Relaxed structures: P-3m1 SrMg2Sb2(0001) on F-43m CdTe(111)B

4 cells of SrMg2Sb2(0001) on 4 of CdTe(111)B, with [2-1-10] along [10-1]; the film is strained by −2.1% and −2.1% in the plane and +1.4% along its normal. The learned potential PET-MAD placed the film on the substrate, for up to three pairs of terminations. DFT then relaxed up to 6 Å on each side of the interface, with the rest of the substrate held and the rest of the film rigid, and the same atoms of each slab alone.

The interface (24 Cd, 24 Mg, 24 Sb, 12 Sr and 24 Te atoms), relaxed in r2SCAN+rVV10:
108
Lattice="9.2304 0 0 4.6152 7.9938 0 0 0 57.6" pbc="T T F"
Te 6.928 1.641 7.147
Cd 11.536 4.221 7.125
Te 4.873 5.19 7.142
Te 8.969 5.186 7.138
Cd 9.428 7.893 7.124
Cd 13.668 7.9 7.124
Te 2.317 1.34 7.173
Cd 2.31 1.333 10.017
Cd 6.924 1.347 9.971
Cd 4.63 5.322 9.967
Cd 9.219 5.322 9.965
Te 4.615 2.665 10.939
Te 9.23 2.665 10.939
Te 6.923 6.662 10.939
Te 11.538 6.662 10.939
Cd 4.615 2.665 13.766
Cd 9.23 2.665 13.766
Cd 6.923 6.662 13.766
Cd 11.538 6.662 13.766
Te 0 0 14.708
Te 4.615 0 14.708
Te 2.308 3.997 14.708
Te 6.923 3.997 14.708
Cd 0 0 17.534
Cd 4.615 0 17.534
Cd 2.308 3.997 17.534
Cd 6.923 3.997 17.534
Te 2.308 1.332 18.476
Te 6.923 1.332 18.476
Te 4.615 5.329 18.476
Te 9.23 5.329 18.476
Cd 2.308 1.332 21.302
Cd 6.923 1.332 21.302
Cd 4.615 5.329 21.302
Cd 9.23 5.329 21.302
Te 4.612 2.668 22.23
Te 9.228 2.664 22.23
Te 6.915 6.657 22.231
Te 11.54 6.657 22.23
Cd 4.612 2.668 25.046
Cd 9.23 2.669 25.038
Cd 6.91 6.659 25.049
Cd 11.537 6.663 25.046
Te 9.221 7.992 25.931
Te 9.221 0.001 26.031
Te 6.915 3.994 26.03
Te 11.537 4 26.037
Cd 4.596 5.316 28.523
Mg 9.218 7.984 28.705
Mg 9.211 0.226 28.863
Mg 7.111 3.864 28.863
Mg 11.31 3.863 28.87
Sb 4.595 2.674 29.788
Sb 6.891 6.641 29.774
Sb 11.538 6.636 29.788
Sb 9.21 2.651 30.085
Sr 2.299 1.309 31.933
Sr 6.887 1.309 31.929
Sr 9.208 5.329 31.933
Sr 4.594 5.314 32.007
Sb 6.901 3.981 33.996
Sb 11.516 3.981 33.996
Sb 9.209 7.978 33.996
Sb 13.824 7.978 33.996
Mg 4.593 2.649 34.918
Mg 9.208 2.649 34.918
Mg 6.901 6.646 34.918
Mg 11.516 6.646 34.918
Mg 6.901 3.981 36.908
Mg 11.516 3.981 36.908
Mg 9.208 7.978 36.908
Mg 13.824 7.978 36.908
Sb 4.593 2.649 37.83
Sb 9.209 2.649 37.83
Sb 6.901 6.646 37.83
Sb 11.516 6.646 37.83
Sr 2.286 1.317 39.878
Sr 6.901 1.317 39.878
Sr 4.593 5.314 39.878
Sr 9.209 5.314 39.878
Sb 6.901 3.981 41.927
Sb 11.516 3.981 41.927
Sb 9.209 7.978 41.927
Sb 13.824 7.978 41.927
Mg 4.593 2.649 42.848
Mg 9.208 2.649 42.848
Mg 6.901 6.646 42.848
Mg 11.516 6.646 42.848
Mg 6.901 3.981 44.839
Mg 11.516 3.981 44.839
Mg 9.208 7.978 44.839
Mg 13.824 7.978 44.839
Sb 4.593 2.649 45.76
Sb 9.209 2.649 45.76
Sb 6.901 6.646 45.76
Sb 11.516 6.646 45.76
Sr 2.288 1.319 47.79
Sr 6.903 1.319 47.79
Sr 4.595 5.316 47.79
Sr 9.211 5.316 47.79
Sb 6.899 3.983 49.921
Sb 11.514 3.983 49.921
Sb 9.207 7.98 49.921
Sb 13.822 7.98 49.921
Mg 4.59 2.652 50.548
Mg 9.205 2.652 50.548
Mg 6.898 6.649 50.548
Mg 11.513 6.649 50.548

The strained slab of P-3m1 SrMg2Sb2(0001) alone (24 Mg, 24 Sb and 12 Sr atoms), relaxed in r2SCAN+rVV10:
60
Lattice="9.2304 0 0 4.6152 7.9938 0 0 0 34.56" pbc="T T F"
Mg 6.904 3.984 6.611
Mg 11.52 3.985 6.611
Mg 9.213 7.981 6.612
Mg 13.827 7.981 6.612
Sb 4.598 2.651 7.238
Sb 9.214 2.651 7.234
Sb 6.907 6.648 7.24
Sb 11.523 6.648 7.238
Sr 2.292 1.315 9.367
Sr 6.908 1.315 9.367
Sr 4.6 5.311 9.369
Sr 9.216 5.311 9.366
Sb 6.908 3.983 11.398
Sb 11.524 3.983 11.398
Sb 9.216 7.98 11.398
Sb 13.831 7.98 11.398
Mg 4.6 2.651 12.32
Mg 9.216 2.651 12.32
Mg 6.908 6.648 12.32
Mg 11.523 6.648 12.32
Mg 6.908 3.983 14.31
Mg 11.523 3.983 14.31
Mg 9.216 7.98 14.31
Mg 13.831 7.98 14.31
Sb 4.601 2.651 15.232
Sb 9.216 2.651 15.232
Sb 6.908 6.648 15.232
Sb 11.524 6.648 15.232
Sr 2.293 1.319 17.28
Sr 6.908 1.319 17.28
Sr 4.601 5.316 17.28
Sr 9.216 5.316 17.28
Sb 6.908 3.983 19.328
Sb 11.524 3.983 19.328
Sb 9.216 7.98 19.328
Sb 13.831 7.98 19.328
Mg 4.6 2.651 20.25
Mg 9.216 2.651 20.25
Mg 6.908 6.648 20.25
Mg 11.523 6.648 20.25
Mg 6.908 3.983 22.241
Mg 11.523 3.983 22.241
Mg 9.216 7.98 22.241
Mg 13.831 7.98 22.241
Sb 4.601 2.651 23.162
Sb 9.216 2.651 23.162
Sb 6.908 6.648 23.162
Sb 11.524 6.648 23.162
Sr 2.295 1.32 25.191
Sr 6.91 1.32 25.191
Sr 4.603 5.317 25.191
Sr 9.218 5.317 25.191
Sb 6.906 3.985 27.323
Sb 11.522 3.985 27.323
Sb 9.214 7.982 27.323
Sb 13.829 7.982 27.323
Mg 4.597 2.654 27.949
Mg 9.212 2.654 27.949
Mg 6.905 6.651 27.949
Mg 11.52 6.651 27.949

The interface (24 Cd, 24 Mg, 24 Sb, 12 Sr and 24 Te atoms), relaxed in r2SCAN+rVV10:
108
Lattice="9.2304 0 0 4.6152 7.9938 0 0 0 60.48" pbc="T T F"
Te 2.315 3.997 7.068
Cd 2.31 1.56 8.756
Cd 4.422 5.212 8.763
Cd 9.438 5.221 8.764
Te 6.926 6.665 9.42
Cd 6.931 1.343 9.872
Te 4.593 2.676 10.082
Te 9.264 2.684 10.08
Te 11.545 6.642 10.079
Cd 4.615 2.665 12.852
Cd 9.23 2.665 12.852
Cd 6.923 6.662 12.852
Cd 11.538 6.662 12.852
Te 0 0 13.794
Te 4.615 0 13.794
Te 2.308 3.997 13.794
Te 6.923 3.997 13.794
Cd 0 0 16.62
Cd 4.615 0 16.62
Cd 2.308 3.997 16.62
Cd 6.923 3.997 16.62
Te 2.308 1.332 17.562
Te 6.923 1.332 17.562
Te 4.615 5.329 17.562
Te 9.23 5.329 17.562
Cd 2.308 1.332 20.388
Cd 6.923 1.332 20.388
Cd 4.615 5.329 20.388
Cd 9.23 5.329 20.388
Te 4.615 2.665 21.33
Te 9.23 2.665 21.33
Te 6.923 6.662 21.33
Te 11.538 6.662 21.33
Cd 9.197 2.65 24.149
Cd 4.597 2.653 24.149
Cd 6.899 6.634 24.148
Cd 11.513 6.647 24.15
Te 6.895 3.977 25.062
Te 11.508 3.963 25.108
Te 9.188 7.984 25.112
Te 13.835 7.982 25.117
Cd 6.87 3.956 27.866
Cd 11.485 4.394 27.89
Cd 9.564 7.744 27.892
Cd 13.408 7.724 27.889
Te 6.878 1.374 29.018
Te 4.63 5.241 29.017
Te 9.105 5.254 29.004
Mg 6.857 1.251 31.949
Mg 4.523 5.293 31.949
Mg 9.185 5.29 31.943
Mg 2.235 1.277 32.069
Sb 4.544 2.611 32.691
Sb 9.155 2.613 32.703
Sb 6.851 6.602 32.704
Sb 11.464 6.606 32.773
Sr 6.851 3.942 34.78
Sr 11.466 3.947 34.799
Sr 9.163 7.936 34.8
Sr 13.769 7.937 34.8
Sb 2.234 1.277 36.866
Sb 6.85 1.277 36.866
Sb 4.542 5.274 36.866
Sb 9.157 5.274 36.866
Mg 4.542 2.609 37.787
Mg 9.157 2.609 37.787
Mg 6.849 6.606 37.787
Mg 11.464 6.606 37.787
Mg 2.234 1.277 39.778
Mg 6.849 1.277 39.778
Mg 4.542 5.274 39.778
Mg 9.157 5.274 39.778
Sb 4.542 2.609 40.699
Sb 9.157 2.609 40.699
Sb 6.85 6.606 40.699
Sb 11.465 6.606 40.699
Sr 6.85 3.941 42.747
Sr 11.465 3.941 42.747
Sr 9.157 7.938 42.747
Sr 13.773 7.938 42.747
Sb 2.234 1.277 44.796
Sb 6.85 1.277 44.796
Sb 4.542 5.274 44.796
Sb 9.157 5.274 44.796
Mg 4.542 2.609 45.718
Mg 9.157 2.609 45.718
Mg 6.849 6.606 45.718
Mg 11.464 6.606 45.718
Mg 2.234 1.277 47.708
Mg 6.849 1.277 47.708
Mg 4.542 5.274 47.708
Mg 9.157 5.274 47.708
Sb 4.542 2.609 48.629
Sb 9.157 2.609 48.629
Sb 6.85 6.606 48.629
Sb 11.465 6.606 48.629
Sr 6.852 3.94 50.659
Sr 11.467 3.94 50.659
Sr 9.159 7.937 50.659
Sr 13.775 7.937 50.659
Sb 2.232 1.275 52.79
Sb 6.848 1.275 52.79
Sb 4.54 5.272 52.79
Sb 9.155 5.272 52.79
Mg 4.539 2.606 53.417
Mg 9.154 2.606 53.417
Mg 6.846 6.603 53.417
Mg 11.461 6.603 53.417
